Relaxed structures: Pm-3m NiAl(110) on Ia-3 Sc2O3(110)

6 cells of NiAl(110) on 1 of Sc2O3(110), with [2-2-1] along [1-1-1]; the film is strained by −0.6% and −0.6% in the plane and +0.5% along its normal. The learned potential PET-MAD placed the film on the substrate, for up to three pairs of terminations. DFT then relaxed up to 6 Å on each side of the interface, with the rest of the substrate held and the rest of the film rigid, and the same atoms of each slab alone.

The interface (36 Al, 36 Ni, 72 O and 48 Sc atoms), relaxed in r2SCAN+rVV10:
192
Lattice="8.5228 0 0 -2.8409 8.0354 0 0 0 46.08" pbc="T T F"
O 7.678 1.97 7.137
O 5.066 3.939 7.056
O 3.161 1.71 7.289
Sc 1.154 2.233 7.309
O 2.603 6.439 7.27
Sc 7.046 3.997 7.478
Sc 1.405 8.003 7.492
O 0.702 4.106 7.618
Sc 4.493 5.791 7.644
O -1.932 6.009 7.639
Sc 4.391 2.844 8.649
O 5.226 0.878 8.942
O 0.416 7.025 8.884
O 0.933 1.186 8.964
Sc 7.297 1.265 9.042
Sc 1.641 5.304 8.959
O 6.461 3.25 9.245
O 3.645 4.728 9.188
O 4.749 7.262 9.202
Sc -1.66 7.117 9.291
O 0.826 4.019 10.448
O 3.503 2.229 10.522
Sc 4.036 0.143 10.585
O 6.346 5.679 10.732
Sc 1.421 2.01 10.823
Sc 4.25 6.023 10.807
O 2.167 6.352 10.847
O 7.85 1.783 11.048
Sc -1.213 3.865 11.046
O -0.802 8.019 11.118
Sc 1.623 4.879 12.27
O 4.864 0.724 12.359
O 3.78 4.787 12.428
O 4.864 7.308 12.354
Sc 4.059 2.727 12.518
Sc -1.623 6.744 12.518
O 6.095 3.15 12.608
O 1.902 2.818 12.676
O -0.413 5.013 12.681
Sc 6.9 1.148 12.766
O -0.671 7.935 13.935
O 1.902 5.987 14.009
Sc 4.059 6.17 14.009
O -0.413 2.155 14.184
Sc 4.261 0 14.257
Sc -1.421 4.018 14.257
O 6.095 5.88 14.331
Sc 1.623 1.865 14.506
O 3.78 2.048 14.506
O 6.353 0.101 14.58
Sc -1.218 6.888 15.749
O 6.095 3.023 15.834
O 3.78 5.217 15.839
O -0.413 4.885 15.907
Sc 7.305 1.291 15.997
Sc 1.623 5.309 15.997
O 1.902 3.248 16.087
O 0.818 0.727 16.161
Sc 4.059 3.157 16.245
O 0.818 7.311 16.156
O 3.659 8.032 17.415
Sc 6.9 4.161 17.489
O -2.17 6.255 17.489
O 3.512 1.679 17.663
Sc 1.421 2.009 17.737
Sc 4.261 6.027 17.737
O -0.671 2.338 17.811
O 2.17 5.798 17.985
Sc 1.623 7.892 17.985
O 4.864 4.021 18.059
Sc 7.305 0.861 19.228
O 2.023 3.291 19.313
O -0.818 4.742 19.318
O 0.939 0.77 19.387
Sc 4.059 2.727 19.477
Sc -1.623 6.744 19.477
O 5.269 0.995 19.64
O 4.743 6.836 19.635
O 0.413 7.168 19.567
Sc 1.218 5.165 19.725
O 5.01 3.917 20.894
O 7.584 1.969 20.968
Sc 1.218 2.152 20.968
O 2.428 6.173 21.143
Sc 4.261 0 21.216
Sc -1.421 4.018 21.216
O 3.254 1.862 21.29
O 0.671 4.119 21.538
Sc 4.464 5.883 21.465
O -1.902 6.066 21.465
Sc 4.466 2.877 22.697
O 5.287 0.872 22.807
O 0.932 1.177 22.792
O 0.402 7.032 22.775
Sc 7.296 1.302 22.94
Sc 1.638 5.307 22.932
O 4.772 7.269 23.048
O 3.662 4.753 23.061
O 6.521 3.32 23.164
Sc -1.622 7.17 23.194
O 3.428 2.18 24.325
Sc 4.071 0.135 24.392
O 0.827 4.026 24.398
Sc 1.429 1.997 24.673
O 6.408 5.715 24.687
Sc 4.268 6.004 24.69
O 2.21 6.366 24.71
O 7.865 1.811 24.934
Sc -1.187 3.909 25.038
O 2.015 0.002 25.092
O 5.087 0.878 25.92
O 3.791 4.55 25.919
Sc 1.801 4.855 26.071
Sc 4.066 2.628 26.337
Sc -1.609 6.746 26.417
O 4.802 7.183 26.431
Sc 6.895 1.125 26.511
O 1.883 2.732 26.568
O 6.13 3.272 26.675
O -0.133 5.272 26.689
Al 4.419 6.645 28.247
Al 1.652 2.558 28.385
Al 5.615 3.907 28.464
Al 0.392 5.284 28.564
Ni 3.012 4.672 28.881
Ni 2.09 7.149 28.947
Al -0.261 8.026 28.922
Ni 0.162 0.601 28.989
Ni 3.989 2.042 29.039
Ni -0.663 3.024 29.039
Ni -1.877 6.12 29.048
Al 6.274 1.171 29.169
Ni 1.1 3.896 30.743
Al -1.259 4.587 30.814
Ni 4.896 5.316 30.844
Ni 0.158 6.555 30.843
Al 4.411 0.554 30.92
Ni 2.06 1.353 30.881
Ni 5.812 2.682 30.912
Al 3.47 3.336 30.89
Al 2.503 5.898 30.891
Ni 3.988 7.797 30.943
Al -0.326 1.88 30.997
Al -2.171 7.344 30.984
Al 6.302 1.243 32.913
Ni 3.941 1.946 32.914
Al 1.567 2.617 32.914
Ni -0.827 3.28 32.921
Al 5.358 3.959 32.917
Ni 2.995 4.609 32.934
Al 0.633 5.251 32.886
Ni -1.704 5.931 32.918
Ni 2.055 7.258 32.922
Al -0.298 7.96 32.912
Ni 0.17 0.586 32.977
Al 4.437 6.591 32.954
Al 4.423 0.588 34.952
Ni 2.055 1.258 34.961
Al -0.312 1.927 34.952
Ni 5.843 2.598 34.961
Al 3.476 3.267 34.952
Ni 1.108 3.937 34.961
Al -1.259 4.606 34.952
Ni 4.896 5.276 34.961
Al 2.529 5.945 34.952
Ni 0.161 6.615 34.961
Al -2.206 7.284 34.952
Ni 3.949 7.955 34.961
Ni 0.161 0.588 36.936
Ni 3.949 1.927 36.936
Ni -0.786 3.266 36.936
Ni 3.002 4.605 36.936
Ni -1.733 5.945 36.936
Ni 2.055 7.284 36.936
Al 6.317 1.258 36.989
Al 1.582 2.597 36.989
Al 5.37 3.936 36.989
Al 0.635 5.275 36.989
Al 4.423 6.614 36.989
Al -0.312 7.954 36.989
Ni 2.058 1.259 38.919
Ni 5.845 2.598 38.919
Ni 1.111 3.938 38.919
Ni 4.898 5.277 38.919
Ni 0.163 6.616 38.919
Ni 3.951 7.955 38.919
Al 4.426 0.59 39.063
Al -0.309 1.929 39.063
Al 3.479 3.268 39.063
Al -1.256 4.607 39.063
Al 2.532 5.946 39.063
Al -2.203 7.286 39.063

The strained slab of Pm-3m NiAl(110) alone (36 Al and 36 Ni atoms), relaxed in r2SCAN+rVV10:
72
Lattice="8.5228 0 0 -2.8409 8.0354 0 0 0 24" pbc="T T F"
Al 6.311 1.286 6.828
Al 1.576 2.625 6.828
Al 5.364 3.965 6.828
Al 0.629 5.304 6.828
Al 4.417 6.643 6.828
Al -0.318 7.982 6.828
Ni 0.156 0.616 7.023
Ni 3.944 1.956 7.023
Ni -0.791 3.295 7.023
Ni 2.997 4.634 7.023
Ni -1.738 5.973 7.023
Ni 2.05 7.312 7.023
Al 4.417 0.616 8.943
Al -0.317 1.956 8.943
Al 3.47 3.295 8.943
Al -1.264 4.634 8.943
Al 2.523 5.973 8.943
Al -2.212 7.313 8.943
Ni 2.05 1.286 8.958
Ni 5.838 2.625 8.958
Ni 1.103 3.964 8.958
Ni 4.891 5.304 8.958
Ni 0.156 6.643 8.958
Ni 3.944 7.982 8.958
Ni 0.156 0.617 10.974
Al 6.311 1.286 10.979
Ni 3.944 1.956 10.974
Al 1.577 2.625 10.979
Ni -0.791 3.295 10.974
Al 5.364 3.965 10.979
Ni 2.997 4.634 10.974
Al 0.63 5.304 10.979
Ni -1.738 5.973 10.974
Al 4.418 6.643 10.979
Ni 2.05 7.313 10.974
Al -0.317 7.982 10.979
Al 4.418 0.616 13.006
Ni 2.05 1.286 13.015
Al -0.317 1.955 13.006
Ni 5.838 2.626 13.015
Al 3.471 3.295 13.006
Ni 1.103 3.965 13.015
Al -1.264 4.634 13.006
Ni 4.891 5.304 13.015
Al 2.524 5.973 13.006
Ni 0.156 6.643 13.015
Al -2.211 7.312 13.006
Ni 3.944 7.982 13.015
Ni 0.156 0.616 14.99
Al 6.312 1.285 15.043
Ni 3.944 1.955 14.99
Al 1.577 2.624 15.043
Ni -0.791 3.294 14.99
Al 5.365 3.964 15.043
Ni 2.997 4.633 14.99
Al 0.63 5.303 15.043
Ni -1.738 5.972 14.99
Al 4.418 6.642 15.043
Ni 2.05 7.312 14.99
Al -0.317 7.981 15.043
Ni 2.052 1.287 16.973
Ni 5.84 2.626 16.973
Ni 1.105 3.965 16.973
Ni 4.893 5.305 16.973
Ni 0.158 6.644 16.973
Ni 3.946 7.983 16.973
Al 4.421 0.617 17.117
Al -0.314 1.956 17.117
Al 3.474 3.296 17.117
Al -1.261 4.635 17.117
Al 2.527 5.974 17.117
Al -2.208 7.314 17.117

The interface (36 Al, 36 Ni, 72 O and 48 Sc atoms), relaxed in r2SCAN+rVV10:
192
Lattice="8.5228 0 0 -2.8409 8.0354 0 0 0 46.08" pbc="T T F"
O 0.885 1.275 7.142
O 0.315 6.831 7.136
O 5.252 0.991 7.226
Sc 4.626 2.942 7.258
O 3.568 4.7 7.299
Sc 7.327 1.28 7.443
Sc 1.642 5.369 7.419
O 6.525 3.292 7.455
O 4.826 7.355 7.498
Sc -1.615 7.319 7.586
Sc 4.08 0.155 8.64
O 0.819 4.048 8.622
O 3.53 2.274 8.78
Sc 1.431 2.044 8.945
O 6.374 5.714 8.93
Sc 4.32 6.022 8.881
O 2.201 6.366 9.048
Sc -1.215 3.912 9.241
O 2.016 0.049 9.301
O -0.637 1.825 9.31
O 4.854 0.717 10.542
Sc 1.647 4.875 10.512
O 3.778 4.79 10.629
O 4.861 7.302 10.559
Sc -1.639 6.75 10.73
Sc 4.061 2.735 10.755
O 6.09 3.157 10.813
O 1.902 2.85 10.888
O -0.4 5.02 10.888
Sc 6.887 1.134 10.98
O -0.671 7.935 12.124
O 1.902 5.987 12.198
Sc 4.059 6.17 12.198
Sc 4.261 0 12.447
O -0.413 2.155 12.373
Sc -1.421 4.018 12.447
O 6.095 5.88 12.52
Sc 1.623 1.865 12.695
O 3.78 2.048 12.695
O 6.353 0.101 12.769
Sc -1.218 6.888 13.938
O 6.095 3.023 14.023
O 3.78 5.217 14.028
O -0.413 4.885 14.096
Sc 7.305 1.291 14.186
Sc 1.623 5.309 14.186
O 0.818 0.727 14.35
O 1.902 3.248 14.276
O 0.818 7.311 14.345
Sc 4.059 3.157 14.435
O 3.659 8.032 15.604
Sc 6.9 4.161 15.678
O -2.17 6.255 15.678
O 3.512 1.679 15.852
Sc 1.421 2.009 15.926
Sc 4.261 6.027 15.926
O -0.671 2.338 16
O 4.864 4.021 16.248
O 2.17 5.798 16.174
Sc 1.623 7.892 16.174
Sc 7.305 0.861 17.417
O 2.023 3.291 17.502
O -0.818 4.742 17.507
O 0.939 0.77 17.576
Sc 4.059 2.727 17.666
Sc -1.623 6.744 17.666
O 5.269 0.995 17.829
O 4.743 6.836 17.824
O 0.413 7.168 17.756
Sc 1.218 5.165 17.914
O 5.01 3.917 19.083
O 7.584 1.969 19.157
Sc 1.218 2.152 19.157
O 2.428 6.173 19.332
Sc 4.261 0 19.405
Sc -1.421 4.018 19.405
O 3.254 1.862 19.479
O 0.671 4.119 19.727
Sc 4.464 5.883 19.654
O -1.902 6.066 19.654
Sc 4.464 2.87 20.897
O 0.939 1.2 20.987
O 0.413 7.04 20.981
O 5.269 0.867 21.055
Sc 7.305 1.291 21.145
Sc 1.623 5.309 21.145
O 4.743 7.266 21.235
O 6.5 3.294 21.303
O 3.659 4.745 21.309
Sc -1.623 7.174 21.393
Sc 4.047 0.147 22.619
O 3.52 2.247 22.631
O 0.833 4.019 22.573
O 6.354 5.685 22.809
Sc 1.431 1.996 22.856
Sc 4.261 6.027 22.862
O 2.158 6.355 22.972
O 2.013 0.002 23.14
O 7.869 1.791 23.144
Sc -1.191 3.869 23.114
O 4.884 0.745 24.411
Sc 1.645 4.879 24.396
O 4.841 7.329 24.427
O 3.764 4.793 24.494
Sc 4.11 2.749 24.617
Sc -1.634 6.729 24.632
O 6.148 3.14 24.732
O 1.935 2.831 24.766
O -0.372 5.009 24.796
Sc 6.889 1.138 24.92
O 2.196 0.009 25.794
Sc 4.082 6.222 26.025
O 6.001 5.714 26.216
Sc 1.37 7.985 26.247
Sc -1.412 4.075 26.296
O 1.93 5.933 26.257
Sc 1.651 1.765 26.419
O -0.439 2.079 26.441
O 6.27 0.064 26.597
O 3.939 2.032 26.597
Al 1.788 5.782 28.157
Al 7.685 1.853 28.315
Al 4.594 2.053 28.368
Ni 3.334 7.885 28.579
Al -0.909 5.91 28.811
Ni 6.271 3.807 28.914
Ni 0.48 3.884 28.911
Ni 3.203 3.978 28.943
Al 4.805 5.826 28.873
Ni 0.525 7.89 28.909
Ni -2.317 7.916 28.962
Al 1.902 1.883 29.108
Ni 6.191 1.866 30.658
Al 1.975 7.901 30.731
Ni 3.469 1.875 30.827
Al 4.759 3.89 30.819
Ni 0.546 5.902 30.832
Ni 3.262 5.885 30.79
Ni 6.198 5.892 30.847
Al 4.694 7.877 30.753
Ni 0.351 1.866 30.856
Al -0.917 3.901 30.873
Al 1.891 3.864 30.9
Al -0.904 7.904 30.878
Al 1.916 1.854 32.838
Al 4.801 1.869 32.831
Al 7.556 1.869 32.85
Al 4.732 5.889 32.83
Ni -2.374 7.899 32.829
Ni 0.538 7.903 32.839
Ni 3.332 7.884 32.823
Ni 3.358 3.832 32.873
Ni 0.483 3.865 32.881
Ni 6.172 3.922 32.877
Al -0.907 5.908 32.863
Al 1.926 5.874 32.859
Ni 0.498 1.87 34.886
Ni 3.339 1.87 34.886
Ni 6.18 1.87 34.886
Al -0.923 3.879 34.877
Al 1.918 3.879 34.877
Al 4.759 3.879 34.877
Ni 0.498 5.888 34.886
Ni 3.339 5.888 34.886
Ni 6.18 5.888 34.886
Al -0.923 7.897 34.877
Al 1.918 7.897 34.877
Al 4.759 7.897 34.877
Al 1.917 1.87 36.914
Al 4.758 1.87 36.914
Al 7.599 1.87 36.914
Ni 0.497 3.878 36.861
Ni 3.338 3.878 36.861
Ni 6.179 3.878 36.861
Al -0.924 5.888 36.914
Al 1.917 5.888 36.914
Al 4.758 5.888 36.914
Ni -2.344 7.896 36.861
Ni 0.497 7.896 36.861
Ni 3.338 7.896 36.861
Ni 0.498 1.872 38.844
Ni 3.339 1.872 38.844
Ni 6.18 1.872 38.844
Ni 0.498 5.89 38.844
Ni 3.339 5.89 38.844
Ni 6.18 5.89 38.844
Al -0.923 3.882 38.988
Al 1.918 3.882 38.988
Al 4.759 3.882 38.988
Al -0.923 7.9 38.988
Al 1.918 7.9 38.988
Al 4.759 7.9 38.988
